Relaxed crystal structures

Tl2PbO4 (Fd-3m), relaxed in HSE06:
{"group": "Fd-3m", "origin": 2, "cell": {"a": 9.735}, "sites": [["Tl", "16c", 0, 0, 0], ["Pb", "8b", 0.375, 0.375, 0.375], ["O", "32e", 0.2339, 0.2339, 0.2339]]}

Tl2PbO4 (Pnma), relaxed in HSE06:
{"group": "Pnma", "cell": {"a": 10.113, "b": 3.405, "c": 11.979}, "sites": [["Pb", "4c", 0.768, 0.25, 0.6435], ["Tl", "4c", 0.4184, 0.25, 0.1121], ["Tl", "4c", 0.4289, 0.25, 0.6095], ["O", "4c", 0.2097, 0.25, 0.1628], ["O", "4c", 0.121, 0.25, 0.4747], ["O", "4c", 0.5016, 0.25, 0.7894], ["O", "4c", 0.4204, 0.25, 0.4247]]}

Pb3P4O13 (P-1), relaxed in HSE06:
{"group": "P-1", "cell": {"a": 7.436, "b": 7.937, "c": 10.298, "alpha": 102.48, "beta": 104.39, "gamma": 94.52}, "sites": [["Pb", "2i", 0.1859, 0.2376, 0.1547], ["Pb", "2i", 0.2551, 0.0221, 0.7742], ["Pb", "2i", 0.2939, 0.7762, 0.3852], ["P", "2i", 0.1424, 0.4611, 0.8632], ["P", "2i", 0.1684, 0.1977, 0.4933], ["P", "2i", 0.312, 0.8069, 0.0357], ["P", "2i", 0.3655, 0.5347, 0.666], ["O", "2i", 0.0404, 0.1771, 0.5828], ["O", "2i", 0.034, 0.4883, 0.2167], ["O", "2i", 0.0759, 0.1526, 0.3386], ["O", "2i", 0.1263, 0.2876, 0.8965], ["O", "2i", 0.1599, 0.8854, 0.9456], ["O", "2i", 0.2281, 0.6014, 0.0048], ["O", "2i", 0.2401, 0.4064, 0.5281], ["O", "2i", 0.302, 0.469, 0.786], ["O", "2i", 0.3285, 0.7144, 0.6597], ["O", "2i", 0.344, 0.1102, 0.5296], ["O", "2i", 0.3335, 0.8791, 0.1885], ["O", "2i", 0.4336, 0.4964, 0.312], ["O", "2i", 0.4943, 0.8152, 0.9985]]}

Pb2Lu2O7 (Fd-3m), relaxed in HSE06:
{"group": "Fd-3m", "origin": 2, "cell": {"a": 10.546}, "sites": [["Pb", "16c", 0, 0, 0], ["Lu", "16d", 0.5, 0.5, 0.5], ["O", "8b", 0.375, 0.375, 0.375], ["O", "48f", 0.3485, 0.125, 0.125]]}

PbIn2O5 (Pnma), relaxed in HSE06:
{"group": "Pnma", "cell": {"a": 7.555, "b": 3.55, "c": 16.032}, "sites": [["In", "4c", 0.19, 0.25, 0.1072], ["In", "4c", 0.4414, 0.75, 0.2473], ["Pb", "4c", 0.1955, 0.25, 0.4261], ["O", "4c", 0.404, 0.25, 0.3383], ["O", "4c", 0.3518, 0.25, 0.5381], ["O", "4c", 0.471, 0.25, 0.1629], ["O", "4c", 0.1888, 0.75, 0.2016], ["O", "4c", 0.1107, 0.75, 0.472]]}
